Relaxed structures: P63/mmc WS2(0001) on I4/mmm BaO2(001)

5 cells of WS2(0001) on 3 of BaO2(001), with [1-100] along [110]; the film is strained by +1.5% and −2.3% in the plane and +0.8% along its normal. The learned potential PET-MAD placed the film on the substrate, for up to three pairs of terminations. DFT then relaxed up to 6 Å on each side of the interface, with the rest of the substrate held and the rest of the film rigid, and the same atoms of each slab alone.

The interface (18 Ba, 36 O, 40 S and 20 W atoms), relaxed in r2SCAN+rVV10:
114
Lattice="3.7904 3.7904 0 -7.5807 3.7904 0 0 0 56" pbc="T T F"
O -3.794 3.781 6.556
O -0.004 3.781 6.556
O -3.794 7.572 6.556
Ba -1.901 1.881 7.314
Ba -5.691 5.672 7.314
Ba -1.901 5.672 7.314
O -3.797 3.783 8.049
O -0.006 3.783 8.049
O -3.797 7.573 8.049
O -1.898 1.897 9.952
O 1.892 1.897 9.952
O -1.898 5.687 9.952
Ba -3.794 3.784 10.694
Ba -0.003 3.784 10.694
Ba -3.794 7.574 10.694
O -1.895 1.895 11.431
O 1.895 1.895 11.431
O -1.895 5.686 11.431
O 0 0 13.348
O -3.79 3.79 13.348
O 0 3.79 13.348
Ba -1.895 1.895 14.093
Ba 1.895 1.895 14.093
Ba -1.895 5.686 14.093
O 0 0 14.838
O -3.79 3.79 14.838
O 0 3.79 14.838
O -1.895 1.895 16.754
O 1.895 1.895 16.754
O -1.895 5.686 16.754
Ba 0 0 17.499
Ba -3.79 3.79 17.499
Ba 0 3.79 17.499
O -1.895 1.895 18.244
O 1.895 1.895 18.244
O -1.895 5.686 18.244
O 0 0 20.161
O -3.79 3.79 20.161
O 0 3.79 20.161
Ba -1.896 1.894 20.902
Ba 1.895 1.894 20.901
Ba -1.897 5.683 20.902
O 0.001 0.001 21.64
O -3.795 3.786 21.641
O -0.001 3.79 21.64
O -1.898 1.89 23.546
O 1.896 1.899 23.545
O -1.915 5.668 23.548
Ba -3.797 3.785 24.286
Ba -0.004 3.786 24.283
Ba 3.786 3.788 24.282
O -1.902 1.892 25.031
O 1.887 1.888 25.03
O -1.894 5.685 25.034
S 0.603 1.148 27.719
S -4.693 2.672 27.725
S -1.663 3.43 27.72
S 1.365 4.179 27.718
S -3.938 5.702 27.718
W -1.154 1.665 29.284
W 1.88 2.421 29.283
W -3.423 3.944 29.291
W -0.392 4.7 29.29
W -2.667 6.972 29.289
S 0.606 1.152 30.853
S -4.697 2.67 30.857
S -1.664 3.425 30.856
S 1.368 4.181 30.853
S -3.942 5.702 30.855
S -1.144 1.675 33.969
S 1.888 2.433 33.969
S -3.419 3.949 33.969
S -0.386 4.707 33.969
S -2.661 6.982 33.969
W 0.618 1.162 35.535
W -4.688 2.679 35.535
W -1.656 3.437 35.535
W 1.376 4.195 35.535
W -3.93 5.711 35.535
S -1.145 1.675 37.103
S 1.887 2.433 37.103
S -3.419 3.949 37.103
S -0.387 4.707 37.103
S -2.661 6.982 37.103
S 0.622 1.164 40.232
S -4.685 2.68 40.232
S -1.653 3.438 40.232
S 1.38 4.196 40.232
S -3.927 5.712 40.232
W -1.141 1.677 41.797
W 1.892 2.435 41.797
W -3.415 3.951 41.797
W -0.383 4.709 41.797
W -2.657 6.983 41.797
S 0.623 1.164 43.362
S -4.684 2.68 43.362
S -1.651 3.438 43.362
S 1.381 4.196 43.362
S -3.926 5.712 43.362
S -1.133 1.685 46.411
S 1.9 2.443 46.411
S -3.407 3.959 46.411
S -0.374 4.717 46.411
S -2.649 6.992 46.411
W 0.628 1.17 47.977
W -4.678 2.686 47.977
W -1.646 3.444 47.977
W 1.386 4.202 47.977
W -3.92 5.718 47.977
S -1.134 1.683 49.544
S 1.899 2.441 49.544
S -3.408 3.957 49.544
S -0.376 4.715 49.544
S -2.65 6.989 49.544

The strained slab of P63/mmc WS2(0001) alone (40 S and 20 W atoms), relaxed in r2SCAN+rVV10:
60
Lattice="3.7904 3.7904 0 -7.5807 3.7904 0 0 0 35.84" pbc="T T F"
S 0.576 1.128 7.016
S -4.73 2.644 7.016
S -1.698 3.402 7.016
S 1.334 4.16 7.016
S -3.972 5.676 7.016
W -1.183 1.643 8.582
W 1.849 2.401 8.582
W -3.457 3.917 8.582
W -0.425 4.675 8.582
W -2.699 6.949 8.582
S 0.577 1.128 10.149
S -4.73 2.644 10.149
S -1.697 3.402 10.149
S 1.335 4.161 10.149
S -3.971 5.677 10.149
S -1.175 1.644 13.223
S 1.858 2.402 13.223
S -3.449 3.919 13.223
S -0.416 4.677 13.223
S -2.691 6.951 13.223
W 0.588 1.131 14.789
W -4.718 2.648 14.789
W -1.686 3.406 14.789
W 1.346 4.164 14.789
W -3.96 5.68 14.789
S -1.175 1.644 16.357
S 1.857 2.402 16.357
S -3.45 3.918 16.357
S -0.417 4.676 16.357
S -2.691 6.951 16.357
S 0.591 1.133 19.486
S -4.715 2.649 19.486
S -1.683 3.407 19.486
S 1.349 4.165 19.486
S -3.957 5.681 19.486
W -1.171 1.646 21.051
W 1.862 2.404 21.051
W -3.445 3.92 21.051
W -0.413 4.678 21.051
W -2.687 6.952 21.051
S 0.593 1.133 22.616
S -4.714 2.649 22.616
S -1.682 3.407 22.616
S 1.351 4.165 22.616
S -3.956 5.681 22.616
S -1.163 1.654 25.665
S 1.87 2.412 25.665
S -3.437 3.928 25.665
S -0.405 4.686 25.665
S -2.679 6.961 25.665
W 0.598 1.139 27.231
W -4.708 2.655 27.231
W -1.676 3.413 27.231
W 1.356 4.171 27.231
W -3.95 5.687 27.231
S -1.164 1.652 28.798
S 1.868 2.41 28.798
S -3.438 3.926 28.798
S -0.406 4.684 28.798
S -2.68 6.958 28.798
